Relaxed structures: Pm-3m NdB6(111) on Fm-3m TiC(100)

3 cells of NdB6(111) on 10 of TiC(100), with [10-1] along [011]; the film is strained by +4.9% and +0.9% in the plane and −1.7% along its normal. The learned potential PET-MAD placed the film on the substrate, for up to three pairs of terminations. DFT then relaxed up to 6 Å on each side of the interface, with the rest of the substrate held and the rest of the film rigid, and the same atoms of each slab alone.

The strained slab of Pm-3m NdB6(111) alone (90 B and 15 Nd atoms), relaxed in r2SCAN+rVV10:
105
Lattice="-6.1178 0 0 -3.0589 -15.2945 0 0 0 24" pbc="T T F"
B -7.657 -14.52 7.065
B -5.412 -10.838 7.053
B -3.783 -10.838 7.057
B -4.599 -9.422 7.065
B -6.843 -5.739 7.057
B -2.354 -5.74 7.053
B -1.54 -4.324 7.065
B -5.412 -0.642 7.053
B -3.783 -0.641 7.057
Nd -4.599 -13.659 7.527
Nd -7.658 -8.56 7.527
Nd -4.595 -3.462 7.527
B -6.774 -11.513 7.73
B -2.421 -11.512 7.735
B -5.481 -6.414 7.735
B -3.716 -6.415 7.73
B -2.421 -1.316 7.735
B -0.656 -1.317 7.73
B -7.656 -13.036 7.769
B -4.597 -7.938 7.769
B -1.538 -2.84 7.769
B -8.551 -12.499 9.212
B -6.758 -12.497 9.212
B -7.654 -10.977 9.19
B -5.493 -7.401 9.212
B -3.7 -7.399 9.212
B -4.596 -5.879 9.19
B -2.433 -2.302 9.212
B -0.64 -2.301 9.212
B -1.536 -0.78 9.19
Nd -4.588 -10.259 9.789
Nd -1.528 -5.161 9.789
Nd -4.588 -0.063 9.789
B -4.596 -14.689 10.136
B -5.494 -13.146 10.131
B -3.697 -13.148 10.131
B -7.655 -9.591 10.136
B -6.756 -8.05 10.131
B -2.435 -8.048 10.131
B -4.595 -4.493 10.136
B -5.494 -2.95 10.131
B -3.697 -2.952 10.132
B -5.492 -14.164 11.571
B -3.7 -14.165 11.571
B -4.595 -12.635 11.567
B -6.758 -9.066 11.571
B -2.433 -9.066 11.571
B -1.536 -7.537 11.567
B -5.492 -3.967 11.571
B -3.7 -3.968 11.571
B -4.595 -2.438 11.567
Nd -7.654 -11.943 11.98
Nd -4.595 -6.845 11.98
Nd -1.536 -1.746 11.98
B -8.552 -14.819 12.48
B -6.755 -14.819 12.481
B -4.592 -11.241 12.49
B -5.493 -9.721 12.48
B -3.696 -9.721 12.481
B -1.533 -6.143 12.49
B -6.755 -4.623 12.481
B -2.434 -4.623 12.48
B -4.592 -1.045 12.49
B -7.656 -14.297 13.915
B -5.498 -10.733 13.922
B -3.692 -10.732 13.924
B -4.597 -9.199 13.915
B -6.751 -5.634 13.924
B -2.439 -5.635 13.922
B -1.538 -4.101 13.915
B -5.498 -0.537 13.922
B -3.692 -0.536 13.924
Nd -4.592 -13.639 14.288
Nd -7.651 -8.541 14.288
Nd -4.592 -3.443 14.288
B -7.654 -12.908 14.878
B -6.767 -11.402 14.864
B -2.422 -11.399 14.866
B -4.595 -7.809 14.878
B -5.481 -6.301 14.866
B -3.708 -6.304 14.864
B -1.536 -2.711 14.878
B -2.422 -1.203 14.866
B -0.649 -1.206 14.864
B -7.651 -10.888 16.341
B -4.592 -5.79 16.341
B -1.533 -0.691 16.341
B -8.536 -12.388 16.352
B -6.767 -12.391 16.352
B -5.478 -7.29 16.352
B -3.708 -7.293 16.352
B -2.419 -2.192 16.352
B -0.649 -2.195 16.352
Nd -4.613 -10.211 16.633
Nd -1.554 -5.113 16.633
Nd -4.613 -0.015 16.633
B -4.588 -14.49 17.02
B -5.409 -13.09 17.022
B -3.773 -13.088 17.027
B -7.647 -9.392 17.02
B -6.832 -7.99 17.027
B -2.35 -7.992 17.022
B -4.588 -4.294 17.02
B -5.409 -2.894 17.022
B -3.773 -2.892 17.027
